Relaxed structures: CdSe/Zn0.5625Mg0.4375Te on ZnTe(001)

Each layer is strained to the substrate's lattice, and an alloy is one quasirandom cell.

Bulk Zn0.5625Mg0.4375Te, strained in its (001) plane (7 Mg, 16 Te and 9 Zn atoms), relaxed in r2SCAN+rVV10:
32
Lattice="8.6083 0 0 0 8.6083 0 0 0 12.8803" pbc="T T T"
Zn 0.032 0.029 0.751
Zn 4.275 0.036 0.753
Zn 0.039 4.272 0.757
Mg 4.277 4.3 0.766
Te 6.457 0.004 2.226
Te 2.153 0.061 2.319
Te 6.535 4.33 2.335
Te 2.086 4.22 2.434
Zn 2.151 2.092 3.993
Mg 6.483 2.124 3.975
Mg 2.124 6.486 4.018
Mg 6.47 6.517 4.021
Te 0.083 2.07 5.625
Te 4.24 2.083 5.604
Te 4.295 6.531 5.715
Te 8.604 6.519 5.751
Zn 0.032 0.035 7.29
Zn 4.274 0.039 7.287
Mg 0.005 4.25 7.308
Mg 4.245 4.273 7.283
Te 6.465 0.075 8.787
Te 2.145 0.009 8.879
Te 6.428 4.211 8.951
Te 2.135 4.307 9.049
Zn 2.144 2.104 10.494
Zn 6.465 2.09 10.492
Zn 2.145 6.512 10.495
Mg 6.486 6.488 10.474
Te 4.304 2.085 11.996
Te 0.003 2.138 12.051
Te 0.086 6.463 12.141
Te 4.242 6.546 12.064

A superlattice of the two layers (24 Cd, 11 Mg, 24 Se, 24 Te and 13 Zn atoms), relaxed in r2SCAN:
96
Lattice="8.6083 0 0 0 8.6083 0 0 0 37.7547" pbc="T T T"
Cd 0.008 0.027 0.796
Cd 4.291 0.027 0.758
Cd 0.01 4.273 0.771
Cd 4.291 4.277 0.757
Se 2.161 0.008 2.333
Se 6.443 0.016 2.31
Se 2.155 4.297 2.326
Se 6.45 4.286 2.3
Cd 6.452 6.452 3.833
Cd 2.153 2.155 3.877
Cd 6.451 2.155 3.871
Cd 2.153 6.454 3.858
Se 4.304 2.154 5.413
Se 8.604 2.153 5.408
Se 4.31 6.456 5.392
Se 8.599 6.457 5.388
Cd 4.304 4.312 6.943
Cd 8.606 4.311 6.941
Cd 4.304 8.603 6.943
Cd 8.606 8.604 6.941
Se 2.151 0 8.484
Se 6.455 0.001 8.484
Se 2.151 4.308 8.481
Se 6.455 4.308 8.482
Cd 2.156 2.156 10.025
Cd 6.452 2.156 10.022
Cd 2.155 6.457 10.026
Cd 6.452 6.457 10.024
Se 4.306 2.157 11.573
Se 8.606 2.164 11.559
Se 8.606 6.45 11.557
Se 4.305 6.457 11.571
Cd 4.311 0.001 13.112
Cd 8.603 0.001 13.079
Cd 4.311 4.309 13.119
Cd 8.602 4.309 13.112
Se 2.137 0 14.622
Se 2.149 4.313 14.65
Se 6.474 8.599 14.644
Se 6.46 4.318 14.673
Cd 2.132 2.143 16.164
Cd 6.482 2.141 16.181
Cd 2.129 6.474 16.181
Cd 6.486 6.473 16.225
Se 4.299 2.088 17.685
Se 4.287 6.537 17.716
Se 0.011 2.166 17.759
Se 0.026 6.445 17.797
Zn 4.282 0.024 19.043
Mg 4.289 4.301 19.007
Zn 0.023 0.02 19.053
Zn 0.028 4.284 19.104
Te 6.453 8.607 20.519
Te 2.156 0.043 20.594
Te 6.504 4.315 20.631
Te 2.117 4.237 20.706
Zn 2.149 2.097 22.246
Mg 6.465 2.115 22.26
Mg 2.141 6.483 22.297
Mg 6.465 6.502 22.286
Te 0.081 2.075 23.882
Te 4.227 2.082 23.875
Te 4.305 6.521 23.987
Te 8.606 6.517 24.002
Zn 0.031 0.034 25.543
Zn 4.272 0.035 25.549
Mg 0.029 4.258 25.561
Mg 4.264 4.267 25.556
Te 6.465 0.076 27.033
Te 2.142 0.004 27.127
Te 6.452 4.224 27.203
Te 2.148 4.307 27.3
Zn 2.143 2.1 28.735
Zn 6.468 2.093 28.728
Zn 2.145 6.512 28.744
Mg 6.485 6.504 28.722
Te 4.305 2.068 30.226
Te 0.003 2.126 30.285
Te 4.243 6.544 30.307
Te 0.082 6.474 30.376
Zn 0.037 4.27 31.842
Zn 0.031 0.029 31.882
Zn 4.273 0.032 31.88
Mg 4.272 4.281 31.853
Te 6.455 0.006 33.357
Te 6.529 4.312 33.399
Te 2.153 0.068 33.458
Te 2.083 4.222 33.507
Zn 2.141 2.128 35.105
Mg 6.474 2.148 35.077
Mg 2.129 6.461 35.11
Mg 6.469 6.475 35.088
Te 0.063 2.136 36.719
Te 4.246 2.152 36.686
Te 4.306 6.456 36.767
Te 8.597 6.467 36.804
